Relaxed point defects in SiC (P63mc)

Each is one defect in a periodic cell, named by the atoms that it adds and removes. Nearby atoms may have rearranged, and its site needn't be the most stable one. Unless it was free, the lattice is the bulk crystal's, which may come from another functional.

B in place of one C atom (BC91Si92, charge -1), relaxed in r2SCAN+rVV10:
184
Lattice="1.5374 7.9885 10.0671 10.7617 7.9885 0 -9.2243 10.6513 0" pbc="T T T"
C -1.556 2.689 0
C 1.556 2.689 0
C -3.079 5.336 0.004
C 0 5.327 0.003
C 3.08 5.335 0.003
C 6.149 5.326 0.002
C -4.613 7.99 0.003
C -1.537 7.99 0.003
C 1.535 7.989 0.003
C 4.602 7.991 0.002
C 7.655 7.99 0
C -3.064 10.649 0.003
C -6.117 10.655 0.001
C 0.003 10.65 0.004
C 3.075 10.65 0.003
C 6.148 10.652 0.003
C -4.609 13.315 0.004
C -1.542 13.304 0.004
C 1.537 13.309 0.003
C 4.618 13.304 0.004
C -0.013 15.947 0.001
C 3.089 15.947 0.001
Si 1.532 2.659 1.884
Si 0.001 5.323 1.89
Si 3.075 5.326 1.89
Si -4.614 7.989 1.889
Si -1.536 7.988 1.89
Si 1.537 7.988 1.89
Si 4.612 7.988 1.889
Si 7.693 7.984 1.884
Si -6.155 10.647 1.885
Si 6.155 10.649 1.889
Si 9.231 10.648 1.884
Si -3.074 10.65 1.889
Si 0.002 10.652 1.89
Si 3.076 10.652 1.89
Si -4.615 13.312 1.89
Si -1.539 13.314 1.889
Si 1.538 13.317 1.889
Si 4.615 13.313 1.889
Si 7.688 13.315 1.889
Si -3.074 15.977 1.888
Si 0 15.983 1.885
Si 3.075 15.983 1.885
Si 1.538 18.639 1.905
C -1.539 4.439 2.513
C 1.539 4.438 2.513
C -3.075 7.102 2.513
C 0.001 7.101 2.513
C 3.074 7.102 2.513
C 6.148 7.101 2.513
C -4.609 9.764 2.514
C -1.535 9.764 2.512
C 1.539 9.764 2.513
C 4.614 9.764 2.511
C 7.689 9.762 2.514
C 10.762 9.777 2.541
C -6.151 12.425 2.515
C -3.076 12.425 2.514
C 0 12.428 2.513
C 3.075 12.427 2.512
C 6.152 12.425 2.515
C -4.612 15.088 2.513
C -1.539 15.086 2.515
C 1.538 15.09 2.514
C 4.614 15.086 2.515
C -0.012 17.744 2.541
C 3.088 17.744 2.542
Si 1.539 4.437 4.404
Si 0.002 7.1 4.407
Si 3.074 7.102 4.408
Si -4.611 9.764 4.405
Si -1.536 9.763 4.404
Si 1.538 9.761 4.408
Si 4.614 9.764 4.404
Si 7.689 9.762 4.406
Si -6.151 12.425 4.407
Si -3.076 12.425 4.406
Si 0 12.426 4.405
Si 3.075 12.426 4.405
Si 6.152 12.425 4.407
Si 9.224 12.426 4.404
Si -4.612 15.089 4.404
Si -1.538 15.089 4.406
Si 1.537 15.089 4.406
Si 4.612 15.088 4.406
Si 7.687 15.09 4.404
Si -0.005 17.748 4.413
Si 3.081 17.748 4.413
Si -3.075 17.753 4.403
Si 1.538 20.42 4.413
C -0.001 5.322 5.031
C -1.54 7.987 5.03
C 1.538 7.988 5.042
C 4.615 7.988 5.031
C -3.073 10.651 5.038
C 0 10.654 5.031
C 3.076 10.654 5.031
C 6.15 10.651 5.038
C 9.222 10.653 5.043
C -4.611 13.313 5.037
C -1.538 13.313 5.037
C 1.538 13.313 5.036
C 4.613 13.313 5.037
C 7.687 13.315 5.037
C -6.146 15.975 5.032
C -3.075 15.977 5.036
C -0.001 15.972 5.044
C 3.075 15.971 5.044
C 6.149 15.977 5.036
C -1.54 18.64 5.043
C 1.538 18.638 5.042
C 4.616 18.64 5.044
C 3.078 21.304 5.046
Si 1.539 7.988 6.946
Si -0.004 10.649 6.919
Si 3.081 10.649 6.919
Si -3.074 10.651 6.926
Si 6.154 10.652 6.927
Si -4.612 13.314 6.924
Si -1.538 13.315 6.925
Si 1.538 13.308 6.925
Si 4.615 13.314 6.924
Si 7.693 13.317 6.925
Si 10.767 13.311 6.918
Si -6.152 15.974 6.919
Si -3.079 15.98 6.924
Si -0.001 15.974 6.926
Si 3.074 15.973 6.925
Si 6.15 15.977 6.923
Si 9.225 15.981 6.919
Si -4.61 18.645 6.919
Si -1.537 18.64 6.925
Si 1.537 18.638 6.924
Si 4.613 18.639 6.926
Si 0.001 21.302 6.925
Si 3.077 21.301 6.928
C -0.018 8.886 7.523
C 3.095 8.887 7.523
C -1.54 11.543 7.547
C 1.538 11.535 7.544
C 4.617 11.543 7.546
C 7.691 11.542 7.549
C -3.075 14.204 7.547
C 0.001 14.2 7.549
C 3.075 14.199 7.548
C 6.152 14.203 7.547
C 9.229 14.204 7.545
C -7.685 16.842 7.523
C -4.614 16.867 7.545
C -1.538 16.863 7.549
C 1.537 16.862 7.55
C 4.611 16.862 7.548
C 7.683 16.865 7.546
C -3.068 19.528 7.548
C 0.001 19.526 7.549
C 6.149 19.527 7.549
C 1.537 22.186 7.548
C 4.615 22.185 7.549
C 3.075 19.523 7.55
Si 3.093 8.887 9.432
Si -1.539 11.549 9.442
Si 1.538 11.531 9.443
Si 4.615 11.548 9.442
Si -3.076 14.205 9.442
Si 0 14.202 9.442
Si 3.074 14.201 9.442
Si 6.15 14.206 9.441
Si 9.231 14.204 9.443
Si -4.619 16.869 9.443
Si -1.539 16.864 9.442
Si 1.537 16.865 9.441
Si 4.609 16.864 9.441
Si 7.679 16.863 9.442
Si 10.743 16.875 9.432
Si -3.065 19.525 9.442
Si 0.002 19.524 9.441
Si 3.077 19.527 9.442
Si 6.154 19.525 9.441
Si -1.538 22.19 9.442
Si 1.53 22.183 9.442
Si 4.62 22.182 9.443
Si 3.075 24.831 9.432
B 1.538 7.988 10.066

B in place of one C atom (BC91Si92, charge +1, atomic moments summing to 1.2 μB), loosely relaxed in r2SCAN+rVV10:
184
Lattice="1.5374 7.9885 10.0671 10.7617 7.9885 0 -9.2243 10.6513 0" pbc="T T T"
C -1.541 2.685 0.012
C 1.545 2.678 0.001
C -3.075 5.331 0.005
C 0.002 5.328 0.005
C 3.078 5.329 0.004
C 6.152 5.326 0.003
C -4.608 7.988 0.004
C -1.536 7.988 0.005
C 1.539 7.989 0.005
C 4.609 7.987 0.004
C 7.675 7.985 0.011
B -9.199 10.65 0.03
C -6.129 10.648 0.001
C -3.069 10.651 0.005
C 0.001 10.651 0.007
C 3.077 10.651 0.004
C 6.152 10.651 0.004
C -4.611 13.315 0.002
C -1.538 13.313 0.007
C 1.539 13.313 0.005
C 4.619 13.31 0.005
C -0.005 15.968 0.009
C 3.093 15.959 0.007
Si 1.536 2.656 1.891
Si 0.001 5.324 1.89
Si 3.077 5.324 1.89
Si -4.614 7.99 1.891
Si -1.537 7.987 1.89
Si 1.538 7.987 1.889
Si 4.612 7.988 1.891
Si 7.683 7.986 1.904
Si 0.001 10.65 1.892
Si -6.156 10.655 1.89
Si -3.073 10.651 1.891
Si 3.076 10.651 1.89
Si 6.149 10.652 1.893
Si 9.221 10.655 1.902
Si -4.61 13.314 1.89
Si -1.535 13.313 1.894
Si 1.539 13.313 1.893
Si 4.612 13.314 1.892
Si 7.684 13.316 1.891
Si -3.071 15.977 1.89
Si 0.001 15.977 1.901
Si 3.072 15.977 1.896
Si 1.505 18.639 1.965
C -1.541 4.442 2.515
C 1.538 4.436 2.511
C -3.076 7.102 2.514
C 0.001 7.1 2.512
C 3.075 7.1 2.511
C 6.147 7.099 2.514
C -4.614 9.765 2.512
C -1.537 9.762 2.514
C 1.539 9.762 2.512
C 4.613 9.764 2.511
C 7.686 9.763 2.518
C 10.757 9.784 2.545
C -6.149 12.427 2.513
C -3.073 12.425 2.514
C 0.002 12.426 2.514
C 3.076 12.428 2.512
C 6.149 12.427 2.514
C -4.609 15.089 2.51
C -1.536 15.087 2.516
C 1.538 15.089 2.518
C 4.612 15.09 2.515
C 3.082 17.747 2.533
C -0.023 17.741 2.556
Si 1.538 4.436 4.403
Si 0.002 7.1 4.402
Si 3.077 7.099 4.401
Si -4.613 9.764 4.405
Si -1.537 9.763 4.405
Si 1.539 9.765 4.401
Si 4.614 9.765 4.401
Si 7.687 9.763 4.413
Si -6.15 12.427 4.407
Si -3.074 12.424 4.405
Si 0.002 12.429 4.405
Si 3.076 12.43 4.402
Si 6.149 12.427 4.406
Si 9.221 12.427 4.406
Si -4.608 15.086 4.401
Si -1.536 15.087 4.409
Si 1.537 15.091 4.413
Si 4.612 15.09 4.408
Si 7.685 15.09 4.405
Si -0.012 17.746 4.433
Si -3.074 17.751 4.405
Si 3.076 17.751 4.425
Si 1.534 20.424 4.429
C 0 5.324 5.031
C -1.535 7.987 5.034
C 1.54 7.988 5.036
C 4.616 7.987 5.024
C -3.074 10.649 5.036
C 0.001 10.651 5.034
C 3.076 10.657 5.024
C 6.15 10.652 5.036
C 9.22 10.655 5.047
C -4.611 13.312 5.035
C -1.537 13.312 5.037
C 1.538 13.315 5.036
C 4.613 13.316 5.035
C 7.687 13.315 5.036
C -6.145 15.974 5.027
C -3.073 15.975 5.035
C 0 15.972 5.049
C 3.076 15.975 5.044
C 6.15 15.978 5.036
C -1.542 18.641 5.047
C 1.535 18.641 5.046
C 4.615 18.641 5.041
C 3.078 21.305 5.044
Si 1.547 7.988 6.92
Si -3.072 10.65 6.919
Si 0.004 10.662 6.914
Si 3.082 10.661 6.902
Si 6.152 10.653 6.921
Si -4.605 13.312 6.918
Si -1.533 13.318 6.92
Si 1.54 13.318 6.921
Si 4.612 13.318 6.92
Si 7.684 13.314 6.921
Si 10.757 13.307 6.91
Si -6.137 15.969 6.907
Si -3.069 15.978 6.919
Si 0.003 15.974 6.93
Si 3.075 15.976 6.929
Si 6.147 15.976 6.92
Si 9.219 15.97 6.916
Si -4.6 18.64 6.901
Si -1.537 18.64 6.928
Si 1.537 18.638 6.932
Si 4.614 18.64 6.926
Si -0.004 21.302 6.929
Si 3.079 21.301 6.926
C -0.004 8.88 7.537
C 3.101 8.889 7.504
C -1.536 11.54 7.549
C 1.542 11.538 7.542
C 4.616 11.542 7.543
C -3.072 14.202 7.547
C 3.077 14.201 7.55
C 6.151 14.203 7.546
C 9.228 14.199 7.544
C -7.681 16.844 7.521
C -4.61 16.866 7.541
C 4.614 16.865 7.549
C 7.688 16.862 7.548
C -3.071 19.529 7.547
C 6.155 19.525 7.549
C 1.539 22.188 7.549
C 4.619 22.186 7.549
C 7.687 11.541 7.55
C 0.002 14.2 7.551
C -1.535 16.864 7.55
C 1.539 16.864 7.554
C 0.001 19.527 7.553
C 3.077 19.527 7.552
Si 3.126 8.901 9.375
Si 1.542 11.545 9.432
Si 4.622 11.547 9.432
Si -1.55 11.551 9.436
Si -3.075 14.203 9.437
Si 0.002 14.202 9.441
Si 3.077 14.203 9.44
Si 6.152 14.202 9.437
Si 9.224 14.197 9.433
Si -4.604 16.862 9.43
Si -1.533 16.863 9.44
Si 1.539 16.862 9.444
Si 4.61 16.864 9.439
Si 7.673 16.867 9.436
Si 10.702 16.906 9.421
Si -3.06 19.531 9.434
Si 0.005 19.524 9.442
Si 3.075 19.521 9.442
Si 6.148 19.524 9.438
Si -1.536 22.191 9.44
Si 1.537 22.175 9.437
Si 4.619 22.17 9.435
Si 3.085 24.783 9.4

B in place of one C atom (BC91Si92, atomic moments summing to 0.6 μB), loosely relaxed in r2SCAN+rVV10:
184
Lattice="1.5374 7.9885 10.0671 10.7617 7.9885 0 -9.2243 10.6513 0" pbc="T T T"
C -1.536 2.658 0.005
C 1.559 2.684 0.003
C -3.074 5.323 0.004
C 0.001 5.318 0.003
C 3.078 5.332 0.004
C 6.143 5.323 0.003
C -4.61 7.988 0.004
C -1.537 7.985 0.004
C 1.534 7.987 0.004
C 4.599 7.99 0.003
C 7.648 7.983 0.003
C -3.057 10.649 0.005
B -9.199 10.675 0.026
C -6.102 10.654 0.005
C 0.005 10.651 0.007
C 3.075 10.653 0.004
C 6.147 10.651 0.003
C -4.606 13.315 0.005
C -1.54 13.309 0.006
C 1.536 13.318 0.005
C 4.613 13.319 0.006
C -0.019 15.964 0.004
C 3.075 15.985 0.006
Si 1.538 2.659 1.89
Si 0.001 5.321 1.89
Si 3.076 5.326 1.89
Si -4.614 7.99 1.89
Si -1.537 7.986 1.89
Si 1.538 7.987 1.89
Si 4.611 7.988 1.89
Si 7.688 7.984 1.893
Si -3.071 10.65 1.89
Si 9.229 10.643 1.895
Si -6.149 10.651 1.89
Si 0.003 10.651 1.892
Si 3.076 10.652 1.89
Si 6.152 10.65 1.891
Si -4.611 13.313 1.891
Si -1.537 13.314 1.892
Si 1.537 13.318 1.892
Si 4.611 13.317 1.893
Si 7.687 13.312 1.89
Si -3.074 15.977 1.89
Si -0.001 15.984 1.896
Si 3.07 15.988 1.897
Si 1.536 18.644 1.946
C -1.54 4.435 2.512
C 1.54 4.437 2.513
C -3.076 7.099 2.511
C 0.001 7.098 2.511
C 3.075 7.101 2.513
C 6.147 7.1 2.513
C -4.608 9.764 2.514
C -1.534 9.762 2.513
C 1.54 9.763 2.512
C 4.614 9.764 2.511
C 7.687 9.761 2.516
C 10.764 9.783 2.55
C -6.148 12.426 2.517
C -3.073 12.425 2.515
C 0.002 12.427 2.514
C 3.075 12.429 2.512
C 6.148 12.426 2.513
C -4.611 15.089 2.513
C -1.538 15.088 2.515
C 1.536 15.092 2.517
C 4.61 15.091 2.514
C -0.014 17.747 2.548
C 3.092 17.748 2.547
Si 1.539 4.438 4.404
Si 0.001 7.101 4.403
Si 3.076 7.102 4.404
Si -4.611 9.764 4.406
Si -1.536 9.763 4.404
Si 1.54 9.764 4.404
Si 4.614 9.765 4.403
Si 7.688 9.762 4.411
Si -6.149 12.427 4.41
Si -3.074 12.426 4.407
Si 0.001 12.427 4.405
Si 3.075 12.428 4.404
Si 6.149 12.426 4.406
Si 9.222 12.425 4.404
Si -4.61 15.089 4.404
Si -1.537 15.089 4.408
Si 1.536 15.091 4.411
Si 4.61 15.09 4.407
Si 7.684 15.088 4.402
Si -0.006 17.749 4.422
Si -3.074 17.752 4.404
Si 3.083 17.75 4.423
Si 1.539 20.424 4.425
C -0.003 5.323 5.028
C -1.541 7.986 5.027
C 1.538 7.989 5.038
C 4.616 7.988 5.029
C -3.072 10.65 5.037
C 0.001 10.651 5.033
C 3.077 10.655 5.029
C 6.15 10.652 5.038
C 9.221 10.654 5.046
C -4.61 13.314 5.038
C -1.537 13.312 5.038
C 1.537 13.313 5.037
C 4.612 13.314 5.036
C 7.685 13.314 5.035
C -6.146 15.977 5.032
C -3.074 15.977 5.037
C -0.001 15.973 5.046
C 3.074 15.973 5.046
C 6.148 15.977 5.035
C -1.541 18.641 5.045
C 1.539 18.64 5.046
C 4.618 18.642 5.046
C 3.08 21.306 5.047
Si 1.546 7.995 6.929
Si -3.074 10.651 6.922
Si 0.001 10.653 6.916
Si 3.084 10.653 6.914
Si 6.154 10.653 6.925
Si -4.608 13.316 6.923
Si -1.535 13.316 6.924
Si 1.54 13.311 6.924
Si 4.613 13.315 6.923
Si 7.685 13.315 6.921
Si 10.756 13.311 6.908
Si -6.144 15.976 6.913
Si -3.073 15.98 6.923
Si 0.001 15.975 6.928
Si 3.074 15.975 6.929
Si 6.146 15.977 6.921
Si 9.216 15.975 6.909
Si -4.603 18.646 6.912
Si -1.535 18.641 6.926
Si 1.539 18.64 6.929
Si 4.614 18.641 6.927
Si -0.002 21.302 6.927
Si 3.077 21.304 6.927
C -0.019 8.877 7.523
C 3.098 8.886 7.519
C -1.537 11.539 7.547
C 1.541 11.533 7.543
C 4.618 11.542 7.546
C 7.689 11.542 7.55
C -3.073 14.204 7.548
C 3.075 14.2 7.55
C 6.149 14.204 7.547
C 9.223 14.202 7.542
C -7.691 16.847 7.518
C -4.612 16.869 7.544
C 4.611 16.865 7.549
C 7.682 16.864 7.546
C -3.067 19.529 7.549
C 1.537 22.19 7.549
C 0.002 14.199 7.551
C -1.536 16.864 7.55
C 1.538 16.864 7.553
C 0.003 19.527 7.552
C 3.077 19.528 7.553
C 6.152 19.529 7.55
C 4.615 22.191 7.55
Si 3.129 8.889 9.418
Si -1.542 11.536 9.436
Si 1.545 11.526 9.437
Si 4.622 11.547 9.44
Si -3.074 14.203 9.439
Si 0.003 14.197 9.441
Si 3.075 14.199 9.442
Si 6.146 14.204 9.44
Si 9.21 14.197 9.435
Si 10.699 16.849 9.407
Si -4.61 16.874 9.437
Si -1.534 16.864 9.442
Si 1.537 16.863 9.443
Si 4.605 16.864 9.441
Si 7.664 16.863 9.438
Si -3.052 19.527 9.441
Si 0.007 19.524 9.442
Si 3.075 19.527 9.443
Si 6.147 19.529 9.44
Si -1.539 22.19 9.441
Si 1.528 22.182 9.44
Si 4.609 22.19 9.438
Si 3.045 24.812 9.396
